Relaxed structures: Pm-3m NiAl(110) on Pm-3m CoGa(110)

1 cell of NiAl(110) on 1 of CoGa(110), with [001] along [001]; the film is strained by −0.8% and −0.8% in the plane and +0.5% along its normal. The learned potential PET-MAD placed the film on the substrate, for up to three pairs of terminations. DFT then relaxed up to 6 Å on each side of the interface, with the rest of the substrate held and the rest of the film rigid, and the same atoms of each slab alone.

The interface (6 Al, 6 Co, 6 Ga and 6 Ni atoms), relaxed in r2SCAN+rVV10:
24
Lattice="2.8358 0 0 0 4.0104 0 0 0 35.84" pbc="T T F"
Ga 1.416 0.001 6.76
Co 2.835 2.005 7.047
Ga 1.417 2.003 8.935
Co 2.835 4.008 8.97
Ga 1.417 0 10.927
Co 0.001 2.005 10.95
Ga 1.419 2.004 12.929
Co 0.001 4.009 12.94
Co 0.003 2.003 14.929
Ga 1.42 4.008 14.93
Ga 1.421 1.999 16.948
Co 0.004 4.005 16.919
Ni 0.004 1.993 18.938
Al 1.422 3.998 18.947
Al 1.423 1.984 20.969
Ni 0.005 3.988 20.963
Ni 0.006 1.982 23.003
Al 1.424 3.987 22.992
Al 1.423 1.981 25.026
Ni 0.006 3.986 25.035
Ni 0.005 1.98 27.012
Al 1.423 3.986 27.065
Ni 0.006 3.988 28.997
Al 1.423 1.984 29.143

The slab of Pm-3m CoGa(110) alone (6 Co and 6 Ga atoms), relaxed in r2SCAN+rVV10:
12
Lattice="2.8358 0 0 0 4.0104 0 0 0 24" pbc="T T F"
Ga 1.416 0.001 6.824
Co 2.835 2.005 7.111
Ga 1.417 2.003 8.999
Co 2.835 4.008 9.034
Ga 1.417 0 10.991
Co 0.001 2.005 11.014
Co 0 0 12.994
Ga 1.418 2.005 13.017
Ga 1.418 0.001 15.016
Co 0 2.006 14.981
Co 0 0.002 16.913
Ga 1.417 2.007 17.191

The strained slab of Pm-3m NiAl(110) alone (6 Al and 6 Ni atoms), relaxed in r2SCAN+rVV10:
12
Lattice="2.8358 0 0 0 4.0104 0 0 0 24" pbc="T T F"
Al 1.426 3.976 6.836
Ni 0.008 1.971 7.04
Al 1.426 1.97 8.953
Ni 0.008 3.975 8.967
Ni 0.008 1.971 10.964
Al 1.426 3.976 10.984
Al 1.426 1.971 13.007
Ni 0.008 3.976 13.015
Ni 0.007 1.97 14.993
Al 1.425 3.976 15.046
Ni 0.008 3.978 16.977
Al 1.426 1.974 17.124
